Relaxed crystal structures

IrBH (P4/nmm), relaxed in r2SCAN:
{"group": "P4/nmm", "origin": 2, "cell": {"a": 3.703, "c": 5.42}, "sites": [["Ir", "2a", 0.75, 0.25, 0], ["B", "2c", 0.25, 0.25, 0.2059], ["H", "2c", 0.25, 0.25, 0.4274]]}

IrBH (Pmmm), relaxed in r2SCAN:
{"group": "Pmmm", "cell": {"a": 2.731, "b": 3.233, "c": 3.514}, "sites": [["Ir", "1a", 0, 0, 0], ["B", "1f", 0.5, 0.5, 0], ["H", "1c", 0, 0, 0.5]]}

IrB2H (P2/c), relaxed in r2SCAN:
{"group": "P2/c", "cell": {"a": 8.1, "b": 4.015, "c": 5.349, "beta": 99.47}, "sites": [["Ir", "4g", 0.1504, 0.158, 0.958], ["B", "4g", 0.1026, 0.6477, 0.0807], ["B", "4g", 0.2349, 0.6387, 0.8315], ["H", "4g", 0.385, 0.652, 0.8909]]}

IrPtB2 (Pmma), relaxed in r2SCAN:
{"group": "Pmma", "cell": {"a": 4.021, "b": 3.793, "c": 6.468}, "sites": [["Ir", "2e", 0.25, 0, 0.2713], ["B", "2e", 0.25, 0, 0.5961], ["Pt", "2f", 0.25, 0.5, 0.7762], ["B", "2f", 0.25, 0.5, 0.1194]]}

Ir8B8I (C2/m), relaxed in r2SCAN:
{"group": "C2/m", "cell": {"a": 7.796, "b": 7.887, "c": 17.637, "beta": 96.29}, "sites": [["Ir", "4i", 0.6463, 0, 0.0857], ["Ir", "4i", 0.1462, 0, 0.0856], ["Ir", "8j", 0.3954, 0.25, 0.0823], ["Ir", "8j", 0.1877, 0.2534, 0.2532], ["Ir", "4i", 0.9368, 0, 0.2534], ["Ir", "4i", 0.4388, 0, 0.2534], ["B", "4i", 0.8837, 0, 0.034], ["B", "4i", 0.3831, 0, 0.0341], ["B", "8j", 0.1581, 0.2504, 0.1337], ["B", "8j", 0.4256, 0.25, 0.2042], ["B", "4i", 0.7017, 0, 0.3092], ["B", "4i", 0.1961, 0, 0.2871], ["I", "4i", 0.7327, 0, 0.4336]]}

Ir6Pt2B8I (C2/m), relaxed in r2SCAN:
{"group": "C2/m", "cell": {"a": 7.916, "b": 7.804, "c": 17.248, "beta": 96.52}, "sites": [["Ir", "4i", 0.6468, 0, 0.0851], ["Ir", "4i", 0.1465, 0, 0.0864], ["Ir", "8j", 0.3972, 0.25, 0.0876], ["Ir", "8j", 0.1909, 0.2501, 0.2611], ["Pt", "4i", 0.9403, 0, 0.2664], ["Pt", "4i", 0.4443, 0, 0.2664], ["B", "4i", 0.8851, 0, 0.0362], ["B", "4i", 0.3838, 0, 0.0371], ["B", "8j", 0.1592, 0.2508, 0.1363], ["B", "8j", 0.4282, 0.2501, 0.2096], ["B", "4i", 0.7054, 0, 0.3195], ["B", "4i", 0.2011, 0, 0.302], ["I", "4i", 0.7366, 0, 0.446]]}

Ir7PtB8Br (Pmmn), relaxed in r2SCAN:
{"group": "Pmmn", "origin": 2, "cell": {"a": 3.934, "b": 7.881, "c": 15.511}, "sites": [["Ir", "2a", 0.25, 0.25, 0.9015], ["Ir", "2b", 0.25, 0.75, 0.9071], ["Ir", "4e", 0.25, 0.002, 0.0939], ["Ir", "4e", 0.25, -0.0024, 0.7138], ["Ir", "2a", 0.25, 0.25, 0.2955], ["Pt", "2b", 0.25, 0.75, 0.2823], ["B", "2a", 0.25, 0.25, 0.0369], ["B", "2b", 0.25, 0.75, 0.0424], ["B", "4e", 0.25, -0.0023, 0.8509], ["B", "4e", 0.25, 0.0225, 0.2299], ["B", "2b", 0.25, 0.75, 0.6471], ["B", "2a", 0.25, 0.25, 0.681], ["Br", "2b", 0.25, 0.75, 0.5198]]}

Ir6Pt2B8Br3 (P-1), relaxed in r2SCAN:
{"group": "P-1", "cell": {"a": 7.753, "b": 7.785, "c": 12.037, "alpha": 99.24, "beta": 90.02, "gamma": 90}, "sites": [["Ir", "2i", 0.3775, 0.0308, 0.1298], ["Ir", "2i", 0.876, 0.0326, 0.1252], ["Ir", "2i", 0.3775, 0.5337, 0.1297], ["Ir", "2i", 0.876, 0.5297, 0.1252], ["Ir", "2i", 0.1267, 0.2839, 0.1366], ["Ir", "2i", 0.6265, 0.2828, 0.1323], ["Pt", "2i", 0.13, 0.7812, 0.1256], ["Pt", "2i", 0.6232, 0.7804, 0.1224], ["B", "2i", 0.13, 0.0295, 0.0548], ["B", "2i", 0.6234, 0.0281, 0.0493], ["B", "2i", 0.13, 0.4977, 0.0547], ["B", "2i", 0.6234, 0.4965, 0.0493], ["B", "2i", 0.3786, 0.3029, 0.213], ["B", "2i", 0.8745, 0.3031, 0.2135], ["B", "2i", 0.3784, 0.8021, 0.2096], ["B", "2i", 0.8757, 0.7924, 0.1706], ["Br", "2i", 0.3796, 0.3443, 0.3778], ["Br", "2i", 0.8734, 0.3466, 0.378], ["Br", "2i", 0.3829, 0.842, 0.373]]}

Ir6Pd2B8Br3 (P-1), relaxed in r2SCAN:
{"group": "P-1", "cell": {"a": 7.68, "b": 7.843, "c": 12.028, "alpha": 99.01, "beta": 89.85, "gamma": 90}, "sites": [["Ir", "2i", 0.3799, 0.0285, 0.1297], ["Ir", "2i", 0.8784, 0.0298, 0.1255], ["Ir", "2i", 0.3799, 0.5339, 0.1297], ["Ir", "2i", 0.8784, 0.5306, 0.1255], ["Ir", "2i", 0.1289, 0.2836, 0.14], ["Ir", "2i", 0.6291, 0.2825, 0.1353], ["Pd", "2i", 0.1334, 0.7776, 0.1148], ["Pd", "2i", 0.6247, 0.7766, 0.1105], ["B", "2i", 0.1325, 0.0366, 0.053], ["B", "2i", 0.6266, 0.035, 0.0475], ["B", "2i", 0.1325, 0.4888, 0.0529], ["B", "2i", 0.6265, 0.4878, 0.0475], ["B", "2i", 0.3806, 0.3017, 0.2156], ["B", "2i", 0.8761, 0.302, 0.2164], ["B", "2i", 0.3811, 0.7991, 0.2043], ["B", "2i", 0.8777, 0.7899, 0.1658], ["Br", "2i", 0.3805, 0.3421, 0.3803], ["Br", "2i", 0.8744, 0.3442, 0.3808], ["Br", "2i", 0.3854, 0.838, 0.3676]]}

Ir6Pt2B8IBr2 (P-1), relaxed in PBEsol:
{"group": "P-1", "cell": {"a": 7.642, "b": 7.824, "c": 12.01, "alpha": 94.92, "beta": 88.34, "gamma": 90}, "sites": [["Ir", "2i", 0.3709, 0.0156, 0.1291], ["Ir", "2i", 0.8693, 0.0186, 0.1264], ["Ir", "2i", 0.3692, 0.5172, 0.1277], ["Ir", "2i", 0.8697, 0.5156, 0.1287], ["Ir", "2i", 0.1196, 0.2667, 0.1337], ["Ir", "2i", 0.6197, 0.2662, 0.1284], ["Pt", "2i", 0.1243, 0.766, 0.1193], ["Pt", "2i", 0.6161, 0.7655, 0.1177], ["B", "2i", 0.1258, 0.0235, 0.0527], ["B", "2i", 0.6214, 0.0208, 0.0475], ["B", "2i", 0.1239, 0.488, 0.0476], ["B", "2i", 0.6222, 0.4927, 0.0485], ["B", "2i", 0.3683, 0.278, 0.2109], ["B", "2i", 0.8635, 0.2793, 0.209], ["B", "2i", 0.3668, 0.7758, 0.2063], ["B", "2i", 0.8676, 0.7751, 0.1709], ["Br", "2i", 0.3635, 0.2973, 0.3747], ["I", "2i", 0.8563, 0.4242, 0.3751], ["Br", "2i", 0.3629, 0.7951, 0.3683]]}

Ir6Pt2B8IBr2 (P-1), relaxed in r2SCAN:
{"group": "P-1", "cell": {"a": 7.772, "b": 7.774, "c": 12.326, "alpha": 96.08, "beta": 88.89, "gamma": 90}, "sites": [["Ir", "2i", 0.3732, 0.0196, 0.1256], ["Ir", "2i", 0.8718, 0.0229, 0.1217], ["Ir", "2i", 0.3724, 0.5225, 0.125], ["Ir", "2i", 0.8717, 0.5194, 0.1222], ["Ir", "2i", 0.1221, 0.2723, 0.1333], ["Ir", "2i", 0.6218, 0.2715, 0.129], ["Pt", "2i", 0.1255, 0.7708, 0.1217], ["Pt", "2i", 0.6192, 0.7704, 0.119], ["B", "2i", 0.1278, 0.0257, 0.0538], ["B", "2i", 0.6217, 0.0244, 0.048], ["B", "2i", 0.1271, 0.4916, 0.0508], ["B", "2i", 0.6215, 0.4931, 0.0484], ["B", "2i", 0.3715, 0.2848, 0.2064], ["B", "2i", 0.8675, 0.2869, 0.2048], ["B", "2i", 0.3713, 0.7836, 0.2026], ["B", "2i", 0.8703, 0.78, 0.1654], ["Br", "2i", 0.3676, 0.3065, 0.3666], ["I", "2i", 0.8612, 0.3903, 0.3774], ["Br", "2i", 0.3711, 0.8063, 0.3613]]}

Ir6Pt2B8IBr2 (P-1), relaxed in r2SCAN:
{"group": "P-1", "cell": {"a": 7.735, "b": 7.798, "c": 12.876, "alpha": 99.31, "beta": 106.48, "gamma": 89.99}, "sites": [["Ir", "2i", 0.1824, 0.0292, 0.1213], ["Ir", "2i", 0.6831, 0.0332, 0.1269], ["Ir", "2i", 0.1824, 0.536, 0.1215], ["Ir", "2i", 0.6831, 0.5348, 0.1269], ["Ir", "2i", -0.0657, 0.285, 0.1306], ["Ir", "2i", 0.4356, 0.284, 0.1265], ["Pt", "2i", -0.0671, 0.7834, 0.1246], ["Pt", "2i", 0.4313, 0.7823, 0.1202], ["B", "2i", -0.1038, 0.0237, 0.0536], ["B", "2i", 0.3999, 0.0223, 0.0479], ["B", "2i", -0.1036, 0.5051, 0.0537], ["B", "2i", 0.3999, 0.5038, 0.048], ["B", "2i", 0.209, 0.2974, 0.1766], ["B", "2i", 0.7198, 0.3053, 0.2079], ["B", "2i", 0.2214, 0.8044, 0.2019], ["B", "2i", 0.7185, 0.8041, 0.2029], ["Br", "2i", 0.299, 0.8504, 0.3619], ["I", "2i", 0.7979, 0.3472, 0.3868], ["Br", "2i", 0.7939, 0.8421, 0.3627]]}
